Relaxed surfaces of CuAlSe2 (I-42d)

Miller indices refer to the conventional cell with roughly a = 5.6 Å, c = 10.9 Å. A slab's termination, or an adsorbate's site, needn't be the most stable one. Unless it was free, the lattice is the bulk crystal's, which may come from another functional.

A (110) slab (4 Al, 4 Cu and 8 Se atoms), relaxed in r2SCAN with the first 8 atoms held:
16
Lattice="6.7964 0 0 -2.1953 6.4321 0 0 0 20.091" pbc="T T F"
Se -1.077 5.62 9.047
Cu 3.398 0 9.057
Se 3.43 2.42 9.067
Al -1.098 3.216 9.057
Cu 0 0 11.034
Se 0.032 2.42 11.024
Al 2.301 3.216 11.034
Se 2.321 5.62 11.044
Se 2.102 5.72 6.857
Se -0.1 2.398 7.06
Al 6.225 0.16 7.701
Cu 1.914 3.553 7.656
Al 2.827 0.16 12.39
Cu 5.313 3.553 12.435
Se 3.298 2.398 13.031
Se -1.296 5.72 13.234

A (110) slab with O added as an adsorbate (4 Al, 4 Cu, 1 O and 8 Se atoms), relaxed in r2SCAN with the first 8 atoms held:
17
Lattice="6.7964 0 0 -2.1953 6.4321 0 0 0 20.091" pbc="T T F"
Se 2.102 5.72 5.607
Se -0.1 2.398 5.81
Cu 1.914 3.553 6.406
Al 6.225 0.16 6.451
Cu 3.398 0 7.807
Se 3.43 2.42 7.817
Al -1.098 3.216 7.807
Se -1.077 5.62 7.797
Al 2.195 3.198 9.731
Se -0.048 2.366 9.773
Se 2.377 5.601 9.876
Cu -1.977 6.21 10.015
O 2.823 2.078 10.965
Al 3.05 0.325 11.336
Cu -1.157 3.603 11.487
Se -1.057 5.807 12.186
Se 3.989 2.294 12.523

A (110) slab with O added as an adsorbate (4 Al, 4 Cu, 1 O and 8 Se atoms), relaxed in r2SCAN with the first 8 atoms held:
17
Lattice="6.7964 0 0 -2.1953 6.4321 0 0 0 20.091" pbc="T T F"
Se 2.102 5.72 5.607
Se -0.1 2.398 5.81
Cu 1.914 3.553 6.406
Al 6.225 0.16 6.451
Cu 3.398 0 7.807
Se 3.43 2.42 7.817
Al -1.098 3.216 7.807
Se -1.077 5.62 7.797
Se -0.004 2.376 9.778
Al 2.269 3.231 9.8
Se 2.438 5.642 9.781
Cu -1.775 6.239 10.062
Cu 5.18 3.4 11.186
Al 2.972 0.058 11.252
Se 3.146 2.341 11.81
Se -1.436 5.456 12.235
O 0.39 5.466 12.58

A (110) slab with O added as an adsorbate (4 Al, 4 Cu, 1 O and 8 Se atoms), relaxed in r2SCAN with the first 8 atoms held:
17
Lattice="6.7964 0 0 -2.1953 6.4321 0 0 0 20.091" pbc="T T F"
Se 2.102 5.72 5.607
Se -0.1 2.398 5.81
Cu 1.914 3.553 6.406
Al 6.225 0.16 6.451
Cu 3.398 0 7.807
Se 3.43 2.42 7.817
Al -1.098 3.216 7.807
Se -1.077 5.62 7.797
Cu 6.638 0.073 9.601
Se -0.01 2.457 9.794
Al 2.319 3.159 9.847
Se 2.273 5.572 9.866
O -1.037 6.232 11.109
Al 2.869 0.066 11.362
Cu 5.465 3.236 11.59
Se 3.281 2.347 11.89
Se -0.786 5.183 12.742

A (110) slab (4 Al, 4 Cu and 8 Se atoms), relaxed in r2SCAN with the first 8 atoms held:
16
Lattice="6.7964 0 0 -2.1953 6.4321 0 0 0 20.091" pbc="T T F"
Se 2.102 5.72 5.607
Se -0.1 2.398 5.81
Cu 1.914 3.553 6.406
Al 6.225 0.16 6.451
Cu 3.398 0 7.807
Se 3.43 2.42 7.817
Al -1.098 3.216 7.807
Se -1.077 5.62 7.797
Se 0.024 2.374 9.76
Al 2.289 3.238 9.797
Se 2.386 5.643 9.813
Cu -1.904 6.317 10.02
Al 2.842 0.15 11.131
Cu 5.342 3.516 11.21
Se 3.287 2.397 11.78
Se -1.163 5.617 12.163

A (110) slab (4 Al, 4 Cu and 8 Se atoms), relaxed in HSE06+D4 with the first 8 atoms held:
16
Lattice="6.7964 0 0 -2.1953 6.4321 0 0 0 20.091" pbc="T T F"
Se 2.102 5.72 5.607
Se -0.1 2.398 5.81
Cu 1.914 3.553 6.406
Al 6.225 0.16 6.451
Cu 3.398 0 7.807
Se 3.43 2.42 7.817
Al -1.098 3.216 7.807
Se -1.077 5.62 7.797
Se 0.044 2.388 9.732
Al 2.289 3.243 9.77
Se 2.386 5.637 9.805
Cu -1.973 6.347 9.973
Al 2.864 0.157 11.109
Cu 5.368 3.513 11.199
Se 3.284 2.396 11.742
Se -1.146 5.65 12.114

A (110) slab with O added as an adsorbate (4 Al, 4 Cu, 1 O and 8 Se atoms), relaxed in HSE06+D4 with the first 8 atoms held:
17
Lattice="6.7964 0 0 -2.1953 6.4321 0 0 0 20.091" pbc="T T F"
Se 2.102 5.72 5.607
Se -0.1 2.398 5.81
Cu 1.914 3.553 6.406
Al 6.225 0.16 6.451
Cu 3.398 0 7.807
Se 3.43 2.42 7.817
Al -1.098 3.216 7.807
Se -1.077 5.62 7.797
Se -0.038 2.347 9.74
Al 2.192 3.171 9.716
Se 2.354 5.565 9.867
Cu -2.03 6.231 9.973
O 2.828 2.059 10.953
Al 3.022 0.287 11.299
Cu -1.118 3.581 11.454
Se -1.09 5.804 12.143
Se 3.969 2.224 12.48
